Relaxed surfaces of LaGeAsO6 (P312)

Miller indices refer to the conventional cell with roughly a = 4.9 Å, c = 5.2 Å. A slab's termination, or an adsorbate's site, needn't be the most stable one. Unless it was free, the lattice is the bulk crystal's, which may come from another functional.

A (10-11) slab (4 As, 4 Ge, 4 La and 24 O atoms), relaxed in r2SCAN with the first 15 atoms held:
36
Lattice="4.9349 0 0 2.4675 6.7689 0 0 0 27.7004" pbc="T T F"
Ge 2.467 5.206 11.627
O 1.5 3.61 11.929
La 2.467 1.372 12.18
O 5.843 5.882 12.457
As 4.935 4.307 12.732
O 4.343 2.617 13.149
O 3.435 5.234 13.252
O 1.56 1.559 14.448
O 5.527 4.242 14.471
Ge 4.935 2.508 14.941
O 3.967 0.911 15.244
La 2.467 5.443 15.494
O 3.375 3.183 15.771
As 2.467 1.609 16.046
O 4.343 6.688 16.463
O 4.011 0.277 7.886
O 3.012 2.878 7.947
Ge 2.581 1.27 8.526
O 4.034 6.413 8.573
La 4.755 4.042 8.849
O 0.913 1.855 9.208
As 4.973 0.226 9.384
O 6.856 5.293 9.819
O 3.504 1.164 10.107
O 4.033 4.237 11.143
O 0.659 0.129 11.154
O 0.952 2.525 16.602
O 6.382 5.519 17.65
O 3.035 1.547 17.828
Ge 4.876 6.574 18.288
O 3.924 4.922 18.502
La 5.068 2.773 18.763
O 0.827 0.365 19.139
As 2.321 5.548 19.175
O 1.944 4.015 19.847
O 5.895 6.5 19.835

A (11-22) slab (6 As, 6 Ge, 6 La and 36 O atoms), relaxed in r2SCAN:
54
Lattice="7.2046 0 0 0 8.5475 0 0 0 25.2008" pbc="T T F"
O 4.377 8.535 7.624
O 2.267 6.006 7.937
O 2.059 2.502 8.07
O 4.962 2.481 8.124
O 4.982 6.14 8.077
La 7.077 0.05 8.28
Ge 3.408 1.437 8.346
As 3.479 7.115 8.337
O 2.228 8.482 8.619
La 1.692 4.242 9.593
O 6.462 4.221 9.555
O 6.695 1.609 9.843
Ge 5.323 5.692 9.838
As 5.28 2.844 9.85
O 6.754 6.984 9.861
O 3.884 1.609 10.103
O 4.122 4.243 10.137
O 3.833 6.947 10.055
O 0.968 8.524 11.445
O 1.171 5.915 11.618
Ge 7.006 1.427 11.738
O 1.208 2.681 11.673
O 5.59 2.674 11.659
O 5.641 5.918 11.688
As 7.016 7.134 11.723
La 3.394 0.009 11.844
O 5.828 8.514 11.949
O 2.623 4.24 13.252
La 5.057 4.283 13.356
O 2.81 1.645 13.512
As 1.435 2.86 13.478
Ge 1.445 5.701 13.463
O 2.861 6.948 13.542
O 0.038 6.955 13.528
O 0.075 1.641 13.583
O 0.278 4.25 13.756
O 4.617 2.673 15.145
O 4.566 5.883 15.098
O 4.328 8.516 15.063
O 1.697 2.71 15.34
Ge 3.128 1.419 15.362
O 1.756 5.882 15.358
As 3.17 7.118 15.351
O 1.989 8.495 15.646
La 6.758 8.516 15.608
O 6.223 4.208 16.582
As 4.971 2.841 16.864
La 1.374 4.324 16.92
Ge 5.043 5.711 16.855
O 3.469 1.866 17.124
O 3.489 6.755 17.077
O 6.392 6.776 17.131
O 6.184 1.733 17.264
O 4.074 4.261 17.577

A (11-20) slab (5 As, 5 Ge, 5 La and 30 O atoms), relaxed in r2SCAN:
45
Lattice="5.2491 0 0 0 8.5475 0 0 0 27.4453" pbc="T T F"
O 1.582 1.69 7.874
O 1.367 6.947 7.943
O 0.967 4.222 8.615
O 3.335 4.259 8.85
La 0.084 0.011 8.884
As 2.163 2.88 8.899
Ge 2.119 5.692 8.862
O 3.587 1.855 9.66
O 3.574 6.777 9.68
O 1.422 2.582 10.477
O 1.49 5.889 10.56
O 1.634 8.498 10.643
La 4.989 4.265 10.931
Ge 2.671 1.417 11.286
As 2.669 7.103 11.269
O 3.798 8.507 11.691
O 3.701 2.672 12.221
O 3.72 5.917 12.17
O 1.673 7.03 12.793
O 1.648 1.566 12.852
O 1.598 4.233 13.055
As 2.625 2.876 13.723
Ge 2.625 5.666 13.723
La 0 8.541 13.723
O 3.651 4.233 14.391
O 3.602 1.566 14.593
O 3.576 7.03 14.653
O 1.548 2.672 15.224
O 1.529 5.917 15.276
O 1.451 8.507 15.754
Ge 2.578 1.417 16.16
As 2.58 7.103 16.176
La 0.26 4.265 16.515
O 3.615 8.498 16.802
O 3.759 5.889 16.885
O 3.827 2.582 16.968
O 1.662 1.855 17.785
O 1.675 6.777 17.765
As 3.086 2.88 18.546
La 5.165 0.011 18.561
O 1.914 4.259 18.596
Ge 3.13 5.692 18.584
O 4.282 4.222 18.83
O 3.882 6.947 19.502
O 3.667 1.69 19.571

A (2-1-12) slab (6 As, 6 Ge, 6 La and 36 O atoms), relaxed in r2SCAN with the first 20 atoms held:
54
Lattice="7.2046 0 0 0 8.5475 0 0 0 26.9262" pbc="T T F"
O 3.689 8.513 11.415
O 6.094 4.239 11.915
O 5.878 1.641 12.145
O 5.837 6.941 12.189
La 0.444 0 12.564
Ge 4.046 1.425 12.564
As 4.046 7.123 12.564
O 2.256 6.941 12.939
O 2.215 1.641 12.983
O 1.999 4.239 13.213
O 4.404 8.513 13.713
O 4.188 5.915 13.943
O 4.147 2.667 13.987
As 2.356 2.849 14.362
La 5.959 4.274 14.362
Ge 2.356 5.698 14.362
O 0.566 2.667 14.737
O 0.525 5.915 14.781
O 0.309 8.513 15.011
O 2.714 4.239 15.511
O 0.051 8.538 7.932
O 1.936 6.758 8.591
O 2.057 1.796 8.682
La 3.603 0.134 9.102
Ge 0.378 1.382 9.105
As 0.369 7.213 9.117
O 5.788 6.947 9.289
O 5.714 1.601 9.376
O 5.314 4.233 9.632
O 0.802 8.524 10.263
O 0.343 2.75 10.388
O 0.402 5.886 10.414
As 5.738 2.88 10.732
La 2.23 4.275 10.656
Ge 5.752 5.673 10.726
O 3.929 2.599 11.095
O 3.902 5.954 11.149
O 2.501 1.681 15.777
O 2.474 6.873 15.831
Ge 0.651 1.399 16.201
As 0.665 7.154 16.195
La 4.173 0.002 16.27
O 6.001 1.612 16.512
O 6.06 7.024 16.538
O 5.601 4.251 16.663
O 1.088 8.506 17.294
O 0.615 2.673 17.637
O 0.689 5.874 17.55
As 6.034 2.939 17.81
La 2.8 4.408 17.824
Ge 6.025 5.656 17.821
O 4.346 6.07 18.244
O 4.467 2.485 18.336
O 6.352 4.264 18.994
